Relaxed structures from a DFT study of these cases:
- an O vacancy with added N near the interface of amorphous HfO2 on amorphous In2O3
- an O vacancy near the interface of amorphous HfO2 on amorphous In2O3

They can include metastable forms and reference structures, such as a clean host or a free molecule. Learned potentials proposed many of the starting structures, and made any amorphous part.

A periodic cell (Hf40In52NO157, charge +1), relaxed in r2SCAN:
250
Lattice="11 0 0 0 11 0 0 0 26.2338" pbc="T T T"
O 10.889 9.487 0.007
Hf 7.727 8.121 0.232
Hf 5.567 5.489 0.323
O 9.533 7.164 0.298
O 5.827 9.464 0.275
O 10.97 4.561 0.398
O 3.871 6.444 0.518
O 1.053 0.845 0.562
In 1.788 5.681 0.598
In 9.832 0.221 0.66
O 7.727 0.86 0.755
O 2.707 3.677 0.989
O 2.776 9.698 1.109
In 5.716 0.346 1.397
In 0.745 2.903 1.397
In 4.277 8.291 1.393
O 3.773 1.283 1.594
O 6.481 7.171 1.619
O 8.655 9.349 1.675
O 9.886 1.992 1.903
In 10.729 8.334 1.896
In 7.911 2.877 2.041
O 5.572 4.611 2.099
O 1.529 7.271 2.063
In 2.107 0.17 2.447
O 6.088 2.024 2.643
In 4.179 3.084 2.691
O 0.989 4.778 2.874
O 8.225 4.731 3.047
O 0.182 10.208 3.045
O 1.35 1.976 3.287
In 7.475 9.233 3.343
O 5.599 10.196 3.251
In 6.461 5.973 3.442
O 4.255 7.52 3.386
In 10.128 5.365 3.586
In 2.353 6.469 3.78
O 10.067 7.487 3.757
In 10.271 1.475 3.934
O 8.231 2.031 4.104
O 3.487 4.544 4.154
O 7.175 7.601 4.472
O 2.648 10.597 4.507
In 6.309 0.987 4.582
In 1.571 3.632 4.636
O 4.316 2.036 4.653
O 10.426 3.465 4.802
In 4.205 9.087 4.825
In 0.753 9.603 5.012
O 7.862 10.476 4.953
O 2.215 8.08 5.258
O 6.368 5.06 5.41
In 8.24 3.639 5.477
O 1.277 5.617 5.548
O 9.187 5.524 5.628
O 10.695 0.499 5.699
In 8.951 7.553 5.65
In 4.758 3.759 5.816
In 3.167 0.908 6.142
O 6.654 2.441 6.223
O 5.06 10.738 6.176
O 1.809 2.606 6.442
O 10.345 8.936 6.473
O 4.579 7.965 6.622
In 8.965 10.585 6.67
In 10.735 4.939 6.923
In 2.579 6.777 6.976
In 5.981 6.401 7.121
O 4.13 5.251 7.232
O 7.549 7.953 7.153
In 0.292 1.643 7.528
O 4.18 2.387 7.473
O 9.613 3.153 7.466
O 1.863 10.958 7.642
In 5.682 9.41 7.841
In 5.982 1.442 7.902
O 1.486 5.048 8.136
O 7.375 10.829 8.086
O 9.973 6.43 8.229
O 10.093 0.161 8.401
In 2.913 3.66 8.518
O 1.609 7.729 8.537
O 7.236 5.216 8.597
In 0.384 9.377 8.57
O 4.682 0.037 9.059
In 8.22 7.238 9.056
O 5.927 7.746 9.081
O 1.452 2.225 9.371
In 8.668 3.595 9.358
In 2.645 0.436 9.642
O 6.587 2.477 9.625
In 0.553 6.137 9.632
O 9.556 8.892 9.666
In 8.613 10.87 9.987
O 4 4.263 10.155
O 10.349 4.473 10.162
In 6 4.568 10.178
O 1.328 10.06 10.446
O 9.268 1.888 10.637
In 5.555 0.943 10.898
O 6.663 10.139 10.882
In 0.306 2.877 11.11
O 3.54 7.637 11.086
In 5.664 8.148 11.114
O 7.865 7.383 11.162
O 3.576 1.292 11.387
O 7.736 4.362 11.393
O 0.448 7.172 11.418
O 1.616 4.691 11.576
In 3.504 5.635 11.71
O 5.631 6.032 11.665
In 9.659 8.293 11.778
In 1.958 8.681 11.87
O 9.045 10.322 12.03
In 8.274 2.69 12.478
O 6.68 1.333 12.562
O 0.883 1.53 12.755
In 7.49 6.012 12.779
O 10.221 3.65 12.941
In 0.098 5.521 12.854
In 2.929 2.294 13.123
O 5.923 8.731 13.166
In 7.219 10.378 13.189
O 4.314 3.919 13.277
O 0.228 9.008 13.275
O 9.409 6.822 13.387
In 10.434 10.928 13.414
O 3.205 9.031 13.54
N 3.852 5.303 13.849
O 9.217 1.55 14.036
O 7.215 3.602 14.295
O 1.627 3.725 14.265
O 3.682 1.002 14.612
Hf 0.084 2.566 14.648
O 6.426 6.233 14.63
O 8.861 9.398 14.634
O 0.706 6.32 14.712
Hf 4.725 8.209 14.744
In 2.296 10.396 14.804
Hf 5.43 4.344 15.001
Hf 10.453 8.004 15.108
O 6.915 0.352 15.16
O 0.529 0.479 15.165
Hf 2.357 5.332 15.445
Hf 7.965 2.19 15.666
O 9.696 3.603 15.692
O 1.254 8.759 15.668
O 6.374 8.559 15.859
O 3.625 3.754 16.022
O 3.424 7.065 15.967
O 3.966 9.696 16.049
Hf 4.979 0.645 16.218
O 9.159 6.492 16.227
O 5.952 2.556 16.355
Hf 8.113 10.033 16.487
O 9.181 0.801 16.597
O 0.905 2.386 16.647
Hf 7.171 6.851 16.56
O 5.763 5.314 16.831
O 10.068 9.27 16.888
Hf 9.416 4.714 17.318
Hf 2.345 8.416 17.293
Hf 0.13 0.698 17.433
O 1.771 5.001 17.363
O 8.098 3.189 17.543
O 6.29 10.726 17.514
O 3.685 1.102 17.648
Hf 2.604 3.055 17.683
O 7.879 8.339 17.808
O 1.576 10.302 17.817
Hf 6.313 3.923 18.122
O 0.735 7.424 18.073
O 7.71 5.584 18.31
O 4.453 3.369 18.597
O 10.646 4.421 18.793
Hf 10.002 8.575 18.843
O 8.541 10.341 18.817
O 10.105 1.529 19.045
O 1.521 1.572 18.982
O 3.229 8.963 19.103
Hf 6.618 9.637 19.134
O 5.872 7.784 19.335
Hf 2.957 0.06 19.368
Hf 1.255 5.778 19.355
O 3.191 6.235 19.535
O 2.161 3.832 19.642
O 9.079 7.19 19.93
O 4.98 10.614 19.954
Hf 0.265 2.88 20.14
O 6.162 4.436 20.149
O 10.568 9.885 20.242
Hf 7.175 6.384 20.266
Hf 8.969 0.564 20.431
Hf 4.054 7.644 20.489
O 7.224 1.763 20.586
Hf 4.12 3.59 20.556
O 0.521 7.399 20.587
O 3.704 1.629 20.793
O 7.233 10.198 21.056
O 0.328 4.873 21.176
O 1.986 10.673 21.212
O 8.477 5.089 21.297
O 9.608 2.446 21.353
O 5.5 6.662 21.516
Hf 5.658 0.717 21.557
Hf 0.886 9.042 21.736
Hf 7.481 3.449 21.845
Hf 9.943 6.485 21.841
O 1.123 2.414 21.985
O 3.235 4.69 21.974
O 7.826 7.545 22.018
O 2.808 8.013 22.03
O 5.403 2.793 22.175
O 9.357 0.079 22.376
O 10.039 8.482 22.634
O 4.283 10.88 22.744
Hf 2.508 1.019 22.816
Hf 8.078 9.52 22.893
Hf 1.357 4.404 23.011
O 6.481 4.763 23.182
O 0.699 6.431 23.169
Hf 10.261 1.735 23.297
Hf 6.497 6.784 23.403
O 6.811 0.292 23.508
O 8.247 2.759 23.536
Hf 4.465 4.366 23.623
O 6.181 8.811 23.647
O 0.846 0.546 23.825
O 3.015 2.789 23.802
O 1.179 8.995 23.824
O 9.265 6.24 23.907
O 10.797 3.606 23.997
O 4.585 6.405 23.991
Hf 2.638 7.272 24.015
O 2.523 5.192 24.496
Hf 5.044 10.272 24.556
Hf 10.485 7.841 24.696
O 8.597 8.976 24.802
O 3.162 0.415 24.869
O 3.532 8.887 24.928
O 9.38 1.075 25.028
Hf 7.452 1.732 25.111
In 9.407 4.672 25.29
O 6.925 6.525 25.422
O 4.993 3.864 25.518
Hf 1.784 10.091 25.542
O 5.5 1.108 25.58
O 1.274 7.313 25.599
In 3.549 2.234 25.875
O 7.847 3.559 26.182

A periodic cell (Hf40In52NO157, charge +2, net moment 1 μB), relaxed in r2SCAN:
250
Lattice="11 0 0 0 11 0 0 0 26.2338" pbc="T T T"
Hf 7.727 8.135 0.212
Hf 5.579 5.488 0.304
O 9.531 7.178 0.289
O 5.828 9.482 0.264
O 10.958 4.571 0.384
In 1.793 5.673 0.536
O 3.879 6.441 0.506
O 1.038 0.849 0.571
In 9.824 0.234 0.666
O 7.71 0.889 0.758
O 2.686 3.68 0.988
O 2.762 9.687 1.118
In 5.695 0.362 1.389
In 0.72 2.914 1.404
In 4.283 8.295 1.358
O 3.748 1.285 1.586
O 6.472 7.187 1.592
O 8.654 9.38 1.643
O 9.869 2.006 1.919
In 10.73 8.334 1.869
In 7.884 2.879 2.027
O 1.505 7.225 2.037
O 5.562 4.62 2.086
In 2.087 0.17 2.45
O 6.062 2.033 2.647
In 4.166 3.09 2.67
O 0.927 4.735 2.882
O 0.173 10.187 3.04
O 8.156 4.712 3.149
O 5.577 10.201 3.232
O 1.308 1.961 3.307
In 7.471 9.275 3.302
In 6.298 6.058 3.437
O 4.279 7.481 3.368
In 10.096 5.389 3.574
In 2.345 6.445 3.739
O 10.01 7.496 3.712
In 10.238 1.493 3.964
O 8.203 2.019 4.085
O 3.462 4.546 4.123
O 7.102 7.66 4.441
O 2.631 10.59 4.51
In 6.285 0.984 4.588
O 4.285 2.041 4.639
In 1.556 3.616 4.624
In 4.204 9.079 4.804
O 10.383 3.48 4.887
O 7.858 10.476 4.944
In 0.733 9.593 5.004
O 2.207 8.067 5.198
In 8.104 3.755 5.288
O 6.292 5.121 5.393
O 1.256 5.614 5.515
O 9.157 5.57 5.642
In 8.871 7.592 5.582
O 10.681 0.498 5.72
In 4.731 3.755 5.8
In 3.166 0.904 6.133
O 5.052 10.725 6.133
O 6.64 2.49 6.204
O 1.805 2.626 6.455
O 10.308 8.909 6.457
O 4.54 7.972 6.63
In 8.948 10.582 6.671
In 10.722 4.862 6.833
In 2.552 6.771 6.912
O 7.522 7.958 7.144
O 4.065 5.246 7.182
In 5.92 6.401 7.164
O 4.18 2.37 7.46
In 0.278 1.647 7.554
O 1.853 10.965 7.636
O 9.75 3.17 7.672
In 5.654 9.447 7.825
In 6.019 1.516 7.938
O 1.421 5.066 8.131
O 7.372 10.859 8.086
O 10.077 0.139 8.422
In 2.859 3.656 8.436
O 9.735 6.043 8.42
O 1.507 7.739 8.419
O 7.137 5.235 8.633
In 0.403 9.449 8.561
O 4.689 0.027 9.042
In 8.137 7.295 9.063
O 5.903 7.79 9.085
O 1.457 2.208 9.369
In 8.91 4.012 9.428
In 0.485 6.256 9.542
In 2.679 0.44 9.624
O 6.479 2.424 9.736
O 9.621 8.795 9.658
O 3.985 4.333 10.017
In 8.618 10.929 9.997
In 6.004 4.468 10.22
O 1.373 10.042 10.428
O 9.313 1.993 10.611
O 10.563 4.639 10.57
In 5.539 0.904 10.935
O 6.688 10.131 10.887
In 0.331 2.748 11.139
O 3.54 7.624 11.078
In 5.668 8.124 11.129
O 7.845 7.396 11.184
O 3.564 1.27 11.391
O 7.804 4.397 11.382
O 0.612 7.081 11.444
In 3.425 5.615 11.55
O 5.592 5.974 11.7
In 9.706 8.25 11.76
O 1.872 4.211 11.888
In 1.987 8.703 11.894
O 9.097 10.31 11.986
In 8.31 2.684 12.466
O 6.725 1.325 12.565
O 0.875 1.439 12.812
In 0.112 5.409 12.759
In 7.475 6.023 12.803
In 2.856 2.382 13.028
O 10.249 3.57 13.028
O 5.945 8.724 13.163
O 0.23 8.967 13.248
In 7.259 10.37 13.169
O 4.436 3.897 13.303
O 9.435 6.778 13.348
O 3.241 9.071 13.535
In 10.404 10.873 13.486
N 3.911 5.126 13.705
O 9.205 1.512 14.055
O 7.251 3.615 14.319
O 1.674 3.681 14.422
O 3.684 1.083 14.589
O 6.32 6.235 14.632
O 0.753 6.291 14.634
O 8.893 9.4 14.6
Hf 0.108 2.527 14.686
Hf 4.761 8.247 14.757
In 2.324 10.451 14.786
Hf 5.486 4.295 15.097
Hf 10.492 7.958 15.075
O 6.919 0.334 15.158
O 0.528 0.449 15.222
Hf 2.361 5.343 15.503
O 1.282 8.756 15.634
Hf 7.993 2.162 15.673
O 9.709 3.554 15.725
O 6.428 8.562 15.845
O 3.464 7.061 15.935
O 3.989 9.724 16.039
O 3.673 3.811 16.059
Hf 4.987 0.655 16.193
O 9.149 6.454 16.194
O 5.974 2.556 16.361
Hf 8.123 10.007 16.48
O 9.192 0.771 16.61
Hf 7.193 6.842 16.581
O 0.914 2.37 16.701
O 5.817 5.293 16.878
O 10.061 9.198 16.861
Hf 9.427 4.69 17.325
O 1.742 5.011 17.333
Hf 2.345 8.435 17.286
Hf 0.137 0.691 17.462
O 6.297 10.727 17.506
O 3.681 1.113 17.629
O 8.117 3.161 17.57
Hf 2.626 3.028 17.699
O 7.878 8.321 17.821
O 1.58 10.291 17.823
O 0.755 7.424 18.062
Hf 6.359 3.902 18.183
O 7.747 5.574 18.334
O 4.481 3.357 18.608
O 10.66 4.431 18.8
Hf 10.012 8.575 18.844
O 8.558 10.329 18.81
O 1.535 1.561 19.011
O 10.107 1.544 19.052
O 3.251 8.966 19.089
Hf 6.622 9.647 19.131
O 5.877 7.793 19.334
Hf 2.972 0.059 19.38
Hf 1.255 5.791 19.365
O 3.195 6.233 19.518
O 2.171 3.839 19.618
O 9.092 7.202 19.939
O 4.989 10.629 19.951
Hf 0.272 2.885 20.146
O 6.169 4.451 20.173
O 10.586 9.899 20.229
Hf 7.186 6.402 20.274
Hf 8.967 0.575 20.429
Hf 4.058 7.641 20.479
O 7.224 1.786 20.573
Hf 4.126 3.598 20.562
O 0.53 7.408 20.575
O 3.711 1.638 20.794
O 7.24 10.219 21.049
O 0.341 4.882 21.175
O 2.001 10.676 21.211
O 8.485 5.1 21.303
O 9.608 2.457 21.358
O 5.501 6.67 21.513
Hf 5.663 0.732 21.559
Hf 0.893 9.053 21.729
Hf 9.951 6.492 21.843
Hf 7.489 3.463 21.853
O 1.13 2.423 21.982
O 3.235 4.702 21.973
O 7.825 7.56 22.014
O 2.813 8.021 22.017
O 5.406 2.804 22.18
O 9.36 0.089 22.37
O 10.044 8.493 22.624
O 4.285 10.894 22.741
Hf 2.506 1.025 22.818
Hf 8.08 9.532 22.886
Hf 1.361 4.409 23.013
O 6.482 4.775 23.185
O 0.708 6.444 23.162
Hf 10.258 1.742 23.303
Hf 6.492 6.798 23.397
O 6.814 0.31 23.503
O 8.252 2.784 23.55
Hf 4.47 4.372 23.621
O 6.183 8.826 23.642
O 0.842 0.559 23.824
O 3.009 2.801 23.799
O 1.188 9.012 23.811
O 9.274 6.252 23.9
O 10.799 3.615 23.992
O 4.584 6.411 23.987
Hf 2.643 7.287 24.003
O 2.518 5.204 24.504
Hf 5.042 10.284 24.551
Hf 10.488 7.856 24.685
O 8.6 8.989 24.789
O 3.154 0.418 24.867
O 3.537 8.893 24.931
O 9.369 1.085 25.032
Hf 7.441 1.744 25.109
In 9.396 4.678 25.274
O 6.933 6.534 25.407
O 4.982 3.864 25.514
Hf 1.78 10.091 25.544
O 5.489 1.12 25.572
O 1.281 7.343 25.588
In 3.529 2.24 25.87
O 7.825 3.59 26.188
O 10.883 9.499 26.227

A periodic cell (Hf40In52NO157, charge +4, net moment 1 μB), relaxed in r2SCAN:
250
Lattice="11 0 0 0 11 0 0 0 26.2338" pbc="T T T"
O 10.873 9.489 0.007
Hf 7.719 8.135 0.228
Hf 5.608 5.454 0.33
O 9.524 7.169 0.295
O 5.82 9.466 0.275
O 10.968 4.554 0.394
In 1.805 5.657 0.507
O 3.902 6.406 0.51
O 1.033 0.822 0.589
In 9.813 0.226 0.665
O 7.7 0.887 0.759
O 2.68 3.658 1.001
O 2.751 9.65 1.141
In 5.691 0.334 1.402
In 0.713 2.893 1.425
In 4.282 8.263 1.358
O 3.74 1.251 1.593
O 6.49 7.165 1.617
O 8.643 9.366 1.67
O 9.868 1.977 1.941
In 10.717 8.308 1.878
In 7.882 2.838 2.033
O 1.484 7.176 2.041
O 5.558 4.589 2.111
In 2.081 0.135 2.469
O 6.05 2.004 2.665
In 4.155 3.056 2.672
O 0.9 4.689 2.915
O 0.156 10.164 3.071
O 8.148 4.666 3.163
O 1.294 1.909 3.334
In 7.47 9.223 3.335
O 5.574 10.166 3.266
O 4.271 7.441 3.374
In 6.282 6.033 3.453
In 10.081 5.368 3.584
In 2.335 6.388 3.736
O 10.018 7.486 3.754
In 10.228 1.414 3.986
O 8.193 1.945 4.088
O 3.441 4.498 4.127
O 7.097 7.612 4.486
O 2.606 10.526 4.542
In 6.274 0.937 4.59
O 4.248 1.988 4.649
In 1.538 3.563 4.631
In 4.188 9.034 4.809
O 10.368 3.393 4.929
In 0.696 9.498 5.007
O 7.829 10.414 4.995
O 2.192 7.999 5.205
In 8.084 3.699 5.259
O 6.275 5.082 5.408
O 1.234 5.545 5.551
O 9.161 5.5 5.628
In 8.863 7.515 5.628
O 10.641 0.414 5.774
In 4.718 3.705 5.787
In 3.122 0.865 6.13
O 6.604 2.457 6.199
O 5.035 10.72 6.198
O 1.749 2.598 6.496
O 10.315 8.821 6.527
O 4.533 7.939 6.645
In 8.925 10.474 6.714
In 10.708 4.722 6.826
In 2.491 6.721 6.92
O 4.001 5.201 7.141
In 5.874 6.347 7.147
O 7.517 7.912 7.2
O 4.133 2.324 7.481
In 0.227 1.543 7.582
O 9.73 3.053 7.728
O 1.819 10.939 7.674
In 5.631 9.389 7.835
In 5.945 1.417 7.885
O 7.351 10.831 8.111
O 1.329 5.077 8.234
In 2.763 3.628 8.339
O 9.572 5.855 8.347
O 1.568 7.709 8.488
O 10.022 10.982 8.544
In 0.448 9.408 8.607
O 7.011 5.186 8.684
In 8.053 7.169 9.109
O 5.896 7.767 9.14
O 4.662 10.96 9.103
O 1.409 2.188 9.366
In 8.894 4.019 9.42
In 0.238 6.385 9.51
In 2.665 0.457 9.642
O 6.502 2.296 9.707
O 9.929 8.197 9.771
O 3.95 4.411 9.896
In 8.478 0.23 10.001
In 5.932 4.28 10.211
O 1.384 10.045 10.465
O 9.301 2.109 10.622
O 10.49 4.743 10.647
O 6.731 10.193 10.897
In 5.488 0.883 10.977
In 2.946 5.764 11.049
In 0.339 2.809 11.118
O 3.697 7.693 11.119
In 5.697 8.297 11.142
O 7.676 7.345 11.274
O 3.553 1.349 11.389
O 7.691 4.407 11.382
O 1.109 6.822 11.475
O 1.915 4.099 11.84
In 9.552 8.304 11.818
In 2.045 8.72 11.902
O 9.126 10.381 11.881
O 5.454 5.737 12.032
O 6.747 1.365 12.549
In 8.321 2.734 12.503
O 0.904 1.498 12.803
N 4.423 5.326 12.759
In 0.168 5.409 12.8
In 7.574 5.931 12.924
In 2.918 2.525 13.017
O 10.239 3.605 13.037
O 0.201 8.928 13.147
O 4.651 4.029 13.173
O 5.965 8.829 13.171
In 7.321 10.448 13.21
O 9.483 6.773 13.291
In 10.483 10.907 13.386
O 3.272 9.177 13.518
O 9.241 1.512 14.04
O 7.354 3.683 14.327
O 1.655 3.823 14.368
O 8.918 9.448 14.543
O 3.737 1.2 14.581
O 6.268 6.236 14.611
Hf 0.151 2.551 14.655
O 0.711 6.341 14.682
Hf 4.777 8.302 14.735
In 2.371 10.56 14.767
Hf 5.548 4.256 15.134
Hf 10.515 8.027 15.076
O 6.956 0.375 15.168
O 0.537 0.47 15.181
Hf 2.289 5.41 15.578
O 1.306 8.832 15.579
Hf 8.062 2.174 15.688
O 9.765 3.551 15.744
O 6.451 8.588 15.818
O 3.694 3.939 15.91
O 3.471 7.072 15.85
O 4.009 9.776 16.02
Hf 5.022 0.67 16.202
O 9.112 6.465 16.151
O 6.015 2.59 16.336
Hf 8.144 10.022 16.484
O 9.229 0.782 16.611
O 1 2.393 16.634
Hf 7.19 6.873 16.604
O 10.058 9.171 16.833
O 5.863 5.28 16.862
Hf 9.436 4.724 17.32
Hf 2.336 8.506 17.268
O 1.756 5.021 17.369
Hf 0.172 0.758 17.452
O 6.325 10.754 17.507
O 3.717 1.158 17.621
O 8.149 3.178 17.572
Hf 2.649 3.043 17.728
O 7.881 8.347 17.812
O 1.571 10.332 17.814
O 0.785 7.449 18.032
Hf 6.407 3.926 18.221
O 7.761 5.599 18.346
O 4.494 3.44 18.567
O 10.674 4.471 18.784
O 8.586 10.345 18.792
Hf 10.031 8.604 18.864
O 1.567 1.619 18.969
O 10.139 1.571 19.047
O 3.264 9.006 19.047
Hf 6.643 9.661 19.138
O 5.889 7.809 19.308
Hf 2.996 0.088 19.398
Hf 1.266 5.833 19.393
O 3.2 6.274 19.532
O 2.187 3.868 19.617
O 9.073 7.263 19.948
O 4.998 10.614 19.969
Hf 0.276 2.925 20.156
O 6.173 4.479 20.186
O 10.592 9.938 20.239
Hf 7.185 6.436 20.304
Hf 8.983 0.598 20.428
O 0.511 7.455 20.549
Hf 4.067 7.698 20.471
O 7.229 1.813 20.558
Hf 4.144 3.63 20.559
O 3.746 1.663 20.746
O 7.266 10.238 21.039
O 0.348 4.909 21.164
O 2.008 10.709 21.192
O 8.499 5.118 21.291
O 9.615 2.478 21.355
O 5.495 6.725 21.505
Hf 5.68 0.751 21.569
Hf 0.894 9.086 21.741
Hf 7.497 3.486 21.86
Hf 9.946 6.519 21.859
O 1.146 2.449 21.968
O 3.24 4.703 21.971
O 7.828 7.561 22.04
O 2.805 8.063 21.999
O 5.41 2.821 22.179
O 9.356 0.113 22.369
O 10.043 8.515 22.631
O 4.28 10.931 22.743
Hf 2.497 1.047 22.833
Hf 8.083 9.553 22.898
Hf 1.362 4.423 23.015
O 0.727 6.47 23.135
O 6.476 4.808 23.164
Hf 10.248 1.761 23.315
Hf 6.464 6.829 23.414
O 6.811 0.336 23.492
O 8.245 2.805 23.557
Hf 4.469 4.381 23.625
O 6.174 8.857 23.628
O 0.83 0.578 23.812
O 3.009 2.811 23.806
O 1.186 9.033 23.818
O 9.304 6.26 23.911
O 10.798 3.635 23.985
O 4.559 6.427 23.957
Hf 2.632 7.304 23.99
O 2.513 5.214 24.507
Hf 5.027 10.294 24.551
Hf 10.484 7.872 24.698
O 8.589 8.995 24.799
O 3.135 0.418 24.875
O 3.536 8.897 24.936
O 9.357 1.1 25.037
Hf 7.428 1.761 25.115
In 9.401 4.691 25.297
O 6.917 6.544 25.411
O 4.99 3.857 25.511
O 5.483 1.113 25.581
O 1.282 7.35 25.586
Hf 1.78 10.081 25.573
In 3.53 2.233 25.879
O 7.811 3.606 26.203

A periodic cell (Hf40In52NO157, charge +3, net moment 2 μB), relaxed in r2SCAN:
250
Lattice="11 0 0 0 11 0 0 0 26.2338" pbc="T T T"
Hf 7.728 8.137 0.224
Hf 5.563 5.497 0.302
O 9.533 7.183 0.301
O 5.831 9.487 0.262
O 10.958 4.569 0.382
O 3.865 6.449 0.509
O 1.042 0.85 0.568
In 1.785 5.674 0.558
In 9.826 0.232 0.672
O 7.712 0.886 0.761
O 2.685 3.681 0.988
O 2.763 9.691 1.122
In 5.695 0.365 1.387
In 0.72 2.912 1.399
In 4.284 8.3 1.362
O 3.75 1.288 1.583
O 6.454 7.2 1.592
O 8.653 9.382 1.651
O 9.871 2.007 1.917
In 10.728 8.342 1.875
In 7.887 2.882 2.024
O 1.504 7.238 2.044
O 5.558 4.628 2.082
In 2.089 0.176 2.451
O 6.062 2.041 2.642
In 4.164 3.096 2.663
O 0.924 4.747 2.876
O 0.165 10.205 3.038
O 8.155 4.718 3.143
O 5.569 10.208 3.235
O 1.309 1.968 3.308
In 7.464 9.286 3.306
In 6.29 6.068 3.432
O 4.276 7.486 3.374
In 10.094 5.401 3.567
In 2.344 6.454 3.743
O 10.024 7.509 3.726
In 10.239 1.496 3.962
O 8.204 2.022 4.08
O 3.459 4.55 4.119
O 7.107 7.662 4.435
O 2.621 10.596 4.513
In 6.282 0.995 4.582
O 4.28 2.045 4.632
In 1.554 3.626 4.616
In 4.195 9.088 4.8
O 10.385 3.485 4.888
In 0.718 9.592 4.997
O 7.844 10.485 4.951
O 2.196 8.077 5.197
In 8.101 3.764 5.271
O 6.288 5.131 5.389
O 1.256 5.618 5.519
O 9.152 5.576 5.635
In 8.87 7.598 5.583
O 10.677 0.506 5.724
In 4.732 3.761 5.785
In 3.159 0.911 6.124
O 5.045 10.736 6.139
O 6.64 2.501 6.196
O 1.799 2.651 6.466
O 10.299 8.92 6.466
O 4.527 7.981 6.628
In 8.941 10.592 6.67
In 10.715 4.862 6.822
In 2.538 6.789 6.91
In 5.909 6.411 7.144
O 7.506 7.964 7.134
O 4.051 5.256 7.168
O 4.181 2.369 7.445
In 0.268 1.656 7.552
O 1.849 10.992 7.646
O 9.748 3.177 7.68
In 5.643 9.459 7.812
In 6.018 1.526 7.927
O 1.403 5.092 8.144
O 7.365 10.868 8.095
O 10.069 0.154 8.427
In 2.832 3.658 8.369
O 9.7 6.045 8.404
O 1.494 7.758 8.423
O 7.121 5.244 8.643
In 0.398 9.472 8.562
O 4.687 0.048 9.062
In 8.115 7.308 9.051
O 5.891 7.806 9.075
O 1.449 2.236 9.383
In 8.88 4.016 9.419
In 0.431 6.287 9.524
In 2.676 0.471 9.625
O 6.497 2.44 9.726
O 9.604 8.803 9.655
O 3.975 4.291 9.966
In 8.617 10.948 9.993
In 5.989 4.47 10.22
O 1.353 10.093 10.436
O 9.3 2.021 10.619
O 10.524 4.662 10.573
In 5.551 0.93 10.928
O 6.684 10.15 10.907
O 3.52 7.735 10.983
In 0.324 2.783 11.134
In 5.657 8.174 11.107
O 7.81 7.407 11.176
In 3.355 5.725 11.293
O 3.578 1.318 11.399
O 7.752 4.42 11.431
O 0.582 7.129 11.421
O 5.498 6.004 11.669
In 9.676 8.267 11.755
O 1.865 4.401 11.887
In 1.961 8.743 11.887
O 9.094 10.327 11.985
In 8.313 2.699 12.479
O 6.717 1.343 12.579
In 0.07 5.452 12.731
O 0.876 1.456 12.785
In 7.409 6.071 12.798
O 10.267 3.582 13.026
In 2.86 2.302 13.074
O 5.967 8.693 13.162
In 7.254 10.377 13.17
O 4.408 4.017 13.308
O 9.396 6.798 13.342
O 0.231 8.969 13.258
O 3.25 9.026 13.53
In 10.409 10.872 13.482
N 3.82 5.12 13.596
O 9.223 1.513 14.057
O 1.716 3.642 14.384
O 7.259 3.567 14.357
O 3.711 1.037 14.596
O 6.219 6.188 14.626
O 0.71 6.26 14.644
O 8.9 9.404 14.596
Hf 0.119 2.524 14.676
Hf 4.779 8.193 14.746
In 2.334 10.395 14.802
Hf 10.478 7.958 15.078
O 6.937 0.316 15.168
O 0.558 0.444 15.202
Hf 5.544 4.219 15.195
Hf 2.302 5.335 15.514
O 1.29 8.719 15.644
Hf 8.028 2.12 15.699
O 9.729 3.535 15.733
O 6.449 8.523 15.828
O 3.461 7.005 15.914
O 3.695 3.826 16
O 4.005 9.677 16.046
Hf 5.005 0.594 16.213
O 9.123 6.423 16.184
O 6.002 2.517 16.404
Hf 8.137 9.973 16.488
O 9.228 0.73 16.612
Hf 7.198 6.822 16.616
O 0.949 2.369 16.681
O 5.876 5.224 16.905
O 10.051 9.123 16.854
Hf 9.438 4.673 17.335
O 1.752 4.981 17.338
Hf 2.356 8.411 17.302
Hf 0.173 0.699 17.462
O 6.314 10.686 17.51
O 3.702 1.102 17.627
O 8.159 3.121 17.592
Hf 2.648 3.01 17.716
O 7.87 8.292 17.833
O 1.584 10.272 17.82
O 0.77 7.397 18.067
Hf 6.415 3.849 18.255
O 7.768 5.541 18.367
O 4.5 3.368 18.601
O 10.678 4.421 18.8
O 8.576 10.301 18.806
Hf 10.036 8.558 18.867
O 1.563 1.561 18.993
O 10.135 1.526 19.052
O 3.26 8.958 19.094
Hf 6.637 9.621 19.149
O 5.881 7.771 19.339
Hf 2.99 0.043 19.396
Hf 1.262 5.782 19.388
O 3.199 6.235 19.511
O 2.187 3.828 19.618
O 9.091 7.206 19.952
O 5.003 10.611 19.956
Hf 0.283 2.876 20.155
O 6.174 4.443 20.205
O 10.598 9.896 20.239
Hf 7.192 6.396 20.304
Hf 8.981 0.563 20.426
O 7.229 1.79 20.546
Hf 4.063 7.632 20.493
Hf 4.136 3.586 20.571
O 0.528 7.408 20.573
O 3.726 1.626 20.784
O 7.258 10.216 21.048
O 0.354 4.874 21.174
O 2.011 10.668 21.208
O 8.499 5.089 21.31
O 9.616 2.445 21.354
O 5.504 6.67 21.529
Hf 5.68 0.723 21.567
Hf 0.901 9.047 21.744
Hf 7.5 3.454 21.864
Hf 9.957 6.487 21.861
O 1.144 2.415 21.976
O 3.248 4.697 21.969
O 7.831 7.549 22.026
O 2.814 8.011 22.024
O 5.416 2.788 22.186
O 9.366 0.083 22.367
O 10.049 8.488 22.632
O 4.291 10.888 22.737
Hf 2.516 1.02 22.823
Hf 8.088 9.529 22.896
Hf 1.372 4.401 23.02
O 6.491 4.771 23.183
O 0.714 6.436 23.16
Hf 10.264 1.731 23.309
Hf 6.501 6.795 23.419
O 6.82 0.308 23.492
O 8.265 2.778 23.555
Hf 4.478 4.368 23.626
O 6.187 8.823 23.64
O 0.849 0.548 23.82
O 3.013 2.799 23.796
O 1.193 9.004 23.821
O 9.279 6.248 23.908
O 10.808 3.605 23.988
O 4.596 6.404 24.009
Hf 2.647 7.281 24.018
O 2.529 5.198 24.501
Hf 5.045 10.279 24.554
Hf 10.49 7.855 24.7
O 8.6 8.985 24.795
O 3.159 0.418 24.864
O 3.54 8.892 24.937
O 9.373 1.07 25.031
Hf 7.446 1.74 25.115
In 9.4 4.665 25.271
O 6.943 6.527 25.42
O 4.986 3.861 25.517
O 5.494 1.118 25.566
O 1.279 7.329 25.592
Hf 1.784 10.094 25.55
In 3.531 2.24 25.87
O 7.835 3.576 26.184
O 10.887 9.498 26.229
